Relaxed structures: Fm-3m Xe(100) on Pmc21 ScAlN2(010) [wurtzite (10-10)]

5 cells of Xe(100) on 6 of ScAlN2(010), with [031] along [001]; the film is strained by +3.0% and +2.0% in the plane and −3.1% along its normal. The learned potential PET-MAD placed the film on the substrate, for up to three pairs of terminations. DFT then relaxed up to 6 Å on each side of the interface, with the rest of the substrate held and the rest of the film rigid, and the same atoms of each slab alone.

The interface (Al48N96Sc48Xe30), relaxed in r2SCAN+rVV10:
222
Lattice="0 9.8678 0 -9.9652 0 0 0 0 53.76" pbc="T T F"
N -6.65 2.862 7.026
N -3.328 2.862 7.026
N -0.006 2.862 7.026
Sc -6.649 4.903 7
Sc -3.328 4.903 7
Sc -0.006 4.903 7
N -6.65 7.796 7.026
N -3.328 7.796 7.026
N -0.006 7.796 7.026
Sc -6.649 9.837 7
Sc -3.328 9.837 7
Sc -0.006 9.837 7
Al -8.311 2.433 7.862
Al -4.989 2.433 7.862
Al -1.668 2.433 7.862
Al -8.311 7.367 7.862
Al -4.989 7.367 7.862
Al -1.668 7.367 7.862
N -8.311 0.511 8.007
N -4.989 0.511 8.007
N -1.667 0.511 8.007
N -8.311 5.445 8.007
N -4.989 5.445 8.007
N -1.667 5.445 8.007
N -8.31 2.97 9.677
N -4.988 2.97 9.677
N -1.666 2.97 9.677
N -8.31 7.904 9.677
N -4.988 7.904 9.677
N -1.666 7.904 9.677
Al -8.309 4.844 9.797
Al -4.988 4.844 9.797
Al -1.666 4.844 9.797
Al -8.309 9.778 9.797
Al -4.988 9.778 9.797
Al -1.666 9.778 9.797
N -6.648 0.309 10.702
N -3.326 0.309 10.702
N -0.005 0.309 10.702
Sc -6.647 2.473 10.749
Sc -3.325 2.473 10.749
Sc -0.004 2.473 10.749
N -6.648 5.243 10.702
N -3.326 5.243 10.702
N -0.005 5.243 10.702
Sc -6.647 7.407 10.749
Sc -3.325 7.407 10.749
Sc -0.004 7.407 10.749
Sc -6.644 0.003 12.818
Sc -3.322 0.003 12.818
Sc 0 0.003 12.818
Sc -6.644 4.937 12.818
Sc -3.322 4.937 12.818
Sc 0 4.937 12.818
N -6.644 2.775 12.866
N -3.322 2.775 12.866
N 0 2.775 12.866
N -6.644 7.709 12.866
N -3.322 7.709 12.866
N 0 7.709 12.866
Al -8.304 2.375 13.793
Al -4.983 2.375 13.793
Al -1.661 2.375 13.793
Al -8.304 7.309 13.793
Al -4.983 7.309 13.793
Al -1.661 7.309 13.793
N -8.304 0.497 13.912
N -4.983 0.497 13.912
N -1.661 0.497 13.912
N -8.304 5.431 13.912
N -4.983 5.431 13.912
N -1.661 5.431 13.912
N -8.304 2.964 15.565
N -4.983 2.964 15.565
N -1.661 2.964 15.565
N -8.304 7.898 15.565
N -4.983 7.898 15.565
N -1.661 7.898 15.565
Al -8.304 4.842 15.683
Al -4.983 4.842 15.683
Al -1.661 4.842 15.683
Al -8.304 9.776 15.683
Al -4.983 9.776 15.683
Al -1.661 9.776 15.683
N -6.644 0.308 16.61
N -3.322 0.308 16.61
N 0 0.308 16.61
N -6.644 5.242 16.61
N -3.322 5.242 16.61
N 0 5.242 16.61
Sc -6.644 2.47 16.658
Sc -3.322 2.47 16.658
Sc 0 2.47 16.658
Sc -6.644 7.404 16.658
Sc -3.322 7.404 16.658
Sc 0 7.404 16.658
Sc -6.644 0.003 18.734
Sc -3.322 0.003 18.734
Sc 0 0.003 18.734
Sc -6.644 4.937 18.734
Sc -3.322 4.937 18.734
Sc 0 4.937 18.734
N -6.644 2.775 18.782
N -3.322 2.775 18.782
N 0 2.775 18.782
N -6.644 7.709 18.782
N -3.322 7.709 18.782
N 0 7.709 18.782
Al -8.304 2.375 19.709
Al -4.983 2.375 19.709
Al -1.661 2.375 19.709
Al -8.304 7.309 19.709
Al -4.983 7.309 19.709
Al -1.661 7.309 19.709
N -8.304 0.497 19.828
N -4.983 0.497 19.828
N -1.661 0.497 19.828
N -8.304 5.431 19.828
N -4.983 5.431 19.828
N -1.661 5.431 19.828
N -8.304 2.964 21.48
N -4.983 2.964 21.48
N -1.661 2.964 21.48
N -8.304 7.898 21.48
N -4.983 7.898 21.48
N -1.661 7.898 21.48
Al -8.304 4.842 21.599
Al -4.983 4.842 21.599
Al -1.661 4.842 21.599
Al -8.304 9.776 21.599
Al -4.983 9.776 21.599
Al -1.661 9.776 21.599
N -6.644 0.308 22.526
N -3.322 0.308 22.526
N 0 0.308 22.526
N -6.644 5.242 22.526
N -3.322 5.242 22.526
N 0 5.242 22.526
Sc -6.644 2.47 22.574
Sc -3.322 2.47 22.574
Sc 0 2.47 22.574
Sc -6.644 7.404 22.574
Sc -3.322 7.404 22.574
Sc 0 7.404 22.574
Sc -6.645 0.005 24.646
Sc -3.324 0.004 24.644
Sc -0.001 0.006 24.645
Sc -6.645 4.939 24.643
Sc -3.321 4.939 24.646
Sc -0.002 4.937 24.643
N -6.646 2.782 24.69
N -3.323 2.779 24.694
N 0 2.779 24.692
N -6.645 7.713 24.693
N -3.322 7.713 24.689
N -0.002 7.715 24.69
Al -8.303 2.382 25.604
Al -4.988 2.374 25.598
Al -1.659 2.364 25.592
Al -8.309 7.299 25.591
Al -4.98 7.306 25.596
Al -1.662 7.313 25.601
N -8.306 0.508 25.718
N -4.983 0.499 25.72
N -1.663 0.489 25.723
N -8.307 5.424 25.722
N -4.985 5.431 25.715
N -1.658 5.438 25.719
N -8.292 2.972 27.408
N -5.013 2.97 27.392
N -1.643 2.969 27.375
N -8.324 7.905 27.372
N -4.957 7.907 27.387
N -1.676 7.899 27.403
Al -8.294 4.902 27.544
Al -5.011 4.89 27.529
Al -1.645 4.882 27.521
Al -8.319 9.816 27.518
Al -4.959 9.823 27.531
Al -1.677 9.825 27.544
N -6.646 0.342 28.37
N -3.324 0.44 28.38
N -0.005 0.385 28.374
Sc -6.648 2.38 28.414
Sc -0.001 2.425 28.404
Sc -3.32 2.485 28.386
N -9.964 5.332 28.387
N -3.325 5.271 28.36
N -6.644 5.392 28.37
Sc -3.322 7.312 28.406
Sc -6.648 7.429 28.387
Sc -0.002 7.375 28.408
Xe -1.57 2.704 31.326
Xe -8.378 7.946 31.309
Xe -7.46 3.604 31.373
Xe -2.447 6.875 31.511
Xe -4.928 0.326 31.848
Xe -9.89 5.237 34.525
Xe -3.986 3.352 34.637
Xe -5.881 7.139 34.601
Xe -7.975 1.198 34.681
Xe -1.877 9.324 34.705
Xe -4.924 0.319 37.638
Xe -0.938 2.292 37.638
Xe -6.917 4.266 37.638
Xe -2.931 6.24 37.638
Xe -8.91 8.213 37.638
Xe -7.913 1.306 40.603
Xe -3.927 3.279 40.603
Xe -9.906 5.253 40.603
Xe -5.92 7.226 40.603
Xe -1.934 9.2 40.603
Xe -4.923 0.289 43.618
Xe -0.937 2.263 43.618
Xe -6.916 4.236 43.618
Xe -2.93 6.21 43.618
Xe -8.909 8.183 43.618
Xe -7.923 1.304 46.72
Xe -3.937 3.277 46.72
Xe -9.916 5.251 46.72
Xe -5.93 7.224 46.72
Xe -1.944 9.198 46.72

The strained slab of Fm-3m Xe(100) alone (Xe30), relaxed in r2SCAN+rVV10:
30
Lattice="0 9.8678 0 -9.9652 0 0 0 0 28.8" pbc="T T F"
Xe -4.924 0.303 6.793
Xe -0.946 2.282 6.79
Xe -6.917 4.245 6.795
Xe -2.926 6.218 6.779
Xe -8.916 8.196 6.789
Xe -7.924 1.294 9.896
Xe -3.924 3.269 9.903
Xe -9.901 5.251 9.899
Xe -5.918 7.216 9.889
Xe -1.935 9.192 9.892
Xe -4.919 0.313 12.938
Xe -0.933 2.287 12.938
Xe -6.912 4.26 12.938
Xe -2.926 6.234 12.938
Xe -8.905 8.207 12.938
Xe -7.909 1.3 15.904
Xe -3.922 3.273 15.904
Xe -9.902 5.247 15.904
Xe -5.915 7.22 15.904
Xe -1.93 9.194 15.904
Xe -4.919 0.283 18.919
Xe -0.933 2.257 18.919
Xe -6.912 4.23 18.919
Xe -2.926 6.204 18.919
Xe -8.905 8.177 18.919
Xe -7.918 1.298 22.021
Xe -3.932 3.271 22.021
Xe -9.911 5.245 22.021
Xe -5.925 7.218 22.021
Xe -1.939 9.192 22.021
